Relaxed structures from a DFT study of NiI2 adsorbed on Ni-terminated δ-Ni2Si(100) (axes b < a < c)

They can include metastable forms and reference structures, such as a clean host or a free molecule. Learned potentials proposed many of the starting structures, and made any amorphous part.

A slab (I2Ni49Si24), relaxed in rev-vdW-DF2 with the first 32 atoms held:
75
Lattice="10.2355 0 0 -0.551 10.2207 0 0 0 22.5" pbc="T T F"
Ni 0.311 1.679 6
Ni 7.85 4.234 6
Ni 5.154 6.789 6
Ni 2.457 9.344 6
Ni 4.737 0.949 6.646
Ni 2.041 3.504 6.646
Ni 9.58 6.059 6.646
Ni 6.883 8.614 6.646
Si 9.008 0.055 6.872
Si 6.311 2.61 6.872
Si 3.615 5.165 6.872
Si 0.918 7.72 6.872
Si 2.542 1.332 7.232
Si -0.155 3.887 7.232
Si 7.384 6.443 7.232
Si 4.687 8.998 7.232
Ni 8.507 2.226 7.459
Ni 5.81 4.782 7.459
Ni 3.114 7.337 7.459
Ni 0.417 9.892 7.459
Ni 6.777 0.401 8.104
Ni 4.081 2.956 8.104
Ni 1.384 5.511 8.104
Ni 8.923 8.067 8.104
Ni 0.762 2.154 8.508
Ni 8.3 4.709 8.508
Ni 5.604 7.264 8.508
Ni 2.907 9.819 8.508
Ni 9.268 0.329 9.154
Ni 6.571 2.884 9.154
Ni 3.874 5.439 9.154
Ni 1.178 7.994 9.154
Si 4.992 1.214 9.251
Si 2.295 3.785 9.344
Si 9.835 6.335 9.34
Si 7.149 8.885 9.356
Si 3.36 7.585 9.724
Si 8.748 2.471 9.782
Si 6.039 5.036 9.782
Si 0.644 10.132 9.795
Ni 2.767 1.587 9.902
Ni 0.096 4.149 9.935
Ni 7.613 6.694 9.941
Ni 4.936 9.24 9.908
Ni 9.315 8.539 10.55
Ni 7.237 0.811 10.573
Ni 4.476 3.412 10.557
Ni 1.871 6.013 10.619
Ni 0.374 1.73 11.044
Ni 7.9 4.277 11.048
Ni 2.46 9.246 11.036
Ni 5.088 6.832 11.081
Ni 4.702 0.921 11.419
Ni 2.041 3.514 11.601
Ni 9.576 6.026 11.57
Ni 6.856 8.602 11.61
Si 6.294 2.577 11.971
Si 0.858 7.657 12.133
Si 2.475 1.352 12.21
Ni 8.518 2.201 12.224
Ni 5.794 4.773 12.21
Si 3.559 5.108 12.19
Si 4.693 8.937 12.207
Si -0.137 3.891 12.28
Si 7.375 6.435 12.272
Ni 0.393 9.865 12.261
Si 8.359 10.194 12.339
Ni 3.095 7.35 12.619
Ni 4.133 2.831 12.94
Ni 8.913 8.012 12.901
Ni 6.622 0.451 12.963
Ni 1.361 5.503 13.032
Ni 3.021 9.957 13.365
I 4.969 1.229 14.893
I 2.364 6.819 15.017

A slab (I2Ni49Si24), relaxed in rev-vdW-DF2 with the first 32 atoms held:
75
Lattice="10.2355 0 0 -0.551 10.2207 0 0 0 22.5" pbc="T T F"
Ni 0.311 1.679 6
Ni 7.85 4.234 6
Ni 5.154 6.789 6
Ni 2.457 9.344 6
Ni 4.737 0.949 6.646
Ni 2.041 3.504 6.646
Ni 9.58 6.059 6.646
Ni 6.883 8.614 6.646
Si 9.008 0.055 6.872
Si 6.311 2.61 6.872
Si 3.615 5.165 6.872
Si 0.918 7.72 6.872
Si 2.542 1.332 7.232
Si -0.155 3.887 7.232
Si 7.384 6.443 7.232
Si 4.687 8.998 7.232
Ni 8.507 2.226 7.459
Ni 5.81 4.782 7.459
Ni 3.114 7.337 7.459
Ni 0.417 9.892 7.459
Ni 6.777 0.401 8.104
Ni 4.081 2.956 8.104
Ni 1.384 5.511 8.104
Ni 8.923 8.067 8.104
Ni 0.762 2.154 8.508
Ni 8.3 4.709 8.508
Ni 5.604 7.264 8.508
Ni 2.907 9.819 8.508
Ni 9.268 0.329 9.154
Ni 6.571 2.884 9.154
Ni 3.874 5.439 9.154
Ni 1.178 7.994 9.154
Si 4.985 1.211 9.32
Si 9.835 6.328 9.257
Si 2.308 3.776 9.356
Si 7.14 8.896 9.356
Si 8.755 2.488 9.724
Si 6.058 5.043 9.724
Si 3.365 7.566 9.791
Si 0.633 10.155 9.791
Ni 2.768 1.592 9.942
Ni 0.095 4.128 9.913
Ni 7.611 6.705 9.913
Ni 4.934 9.238 9.942
Ni 7.318 0.851 10.584
Ni 4.5 3.52 10.584
Ni 1.834 5.914 10.569
Ni 9.301 8.538 10.569
Ni 7.823 4.205 11.019
Ni 2.469 9.357 11.039
Ni 0.206 1.727 11.124
Ni 5.207 6.687 11.124
Ni 9.553 6.031 11.434
Ni 4.664 0.871 11.537
Ni 2.031 3.493 11.615
Ni 6.873 8.604 11.616
Si 6.217 2.511 11.833
Si 0.891 7.691 11.954
Si -0.137 3.826 12.208
Si 7.322 6.457 12.208
Ni 3.106 7.288 12.228
Ni 0.369 9.882 12.228
Si 8.912 0.01 12.324
Si 2.502 1.317 12.277
Si 3.575 5.066 12.324
Si 4.674 8.957 12.277
Ni 8.391 2.285 12.598
Ni 5.874 4.669 12.597
Ni 6.667 0.408 12.901
Ni 4.093 2.847 12.9
Ni 1.255 5.551 12.962
Ni 8.969 7.94 12.963
Ni 8.504 4.924 13.417
I 6.997 3.334 14.723
I -0.275 6.461 14.912
